Crystal record: GeSb6S10 (R-3m)

This crystal was derived from GeSb6Te10 (R-3m; itself a constructed crystal) by replacing Te by S.

Method
We optimised the atoms and lattice with plane-wave r2SCAN+rVV10 in VASP, keeping the symmetry. We then ran the hybrid HSE06 (VASP) on the result. For comparison we relaxed it with rev-vdW-DF2 (VASP).

Computing times, on virtual CPUs of a shared Intel Xeon server
Method | k-points | One run
r2SCAN+rVV10 (VASP) | 6×6×6 | 4.8 min on 16 CPUs
rev-vdW-DF2 (VASP) | 6×6×6 | 4.3 min on 16 CPUs
HSE06 (VASP) | 3×3×3 | 11 min on 16 CPUs
One run is the wall time to compute the 17-atom cell from scratch, at fixed geometry with those k-points, plus any analysis of its bands, orbitals and charges, which differs between methods.

Spin-orbit coupling is left out of the properties listed below, though the crystal holds Sb. The formation energy's elemental references include the S8 molecule.

Structure
The crystal is trigonal (R-3m). Its primitive cell in POSCAR format:
GeSb6S10
1.0
-3.877 0 0
1.9385 -3.3576 0
1.9385 1.1192 30.9968
Ge Sb S
1 6 10
Direct
0 0 0
0.4722 0.2361 0.7084
0.5278 0.7639 0.2916
0.5947 0.2973 0.892
0.4053 0.7027 0.108
0.9389 0.4694 0.4083
0.0611 0.5306 0.5917
0.1026 0.0513 0.1539
0.8974 0.9487 0.8461
0.2333 0.1166 0.3499
0.7667 0.8834 0.6501
0.3636 0.1818 0.5454
0.6364 0.8182 0.4546
0.6993 0.3497 0.049
0.3007 0.6503 0.951
0.8302 0.4151 0.2453
0.1698 0.5849 0.7547

Properties
Property | r2SCAN+rVV10 | HSE06 | rev-vdW-DF2
Band gap (eV) | 0.55 | 0.79 | 0.31
Formation energy (eV/atom) | −0.298 | n/a | −0.355
Volume per atom (Å³) | 23.74 | n/a | 23.77
Harmonic-mean electron mass (m_e) | 0.234 | n/a | 0.203
Harmonic-mean hole mass (m_e) | 0.63 | n/a | 0.37

In r2SCAN+rVV10 the gap is direct; the valence edge is mainly S p and Sb s; the conduction edge is mainly Sb p.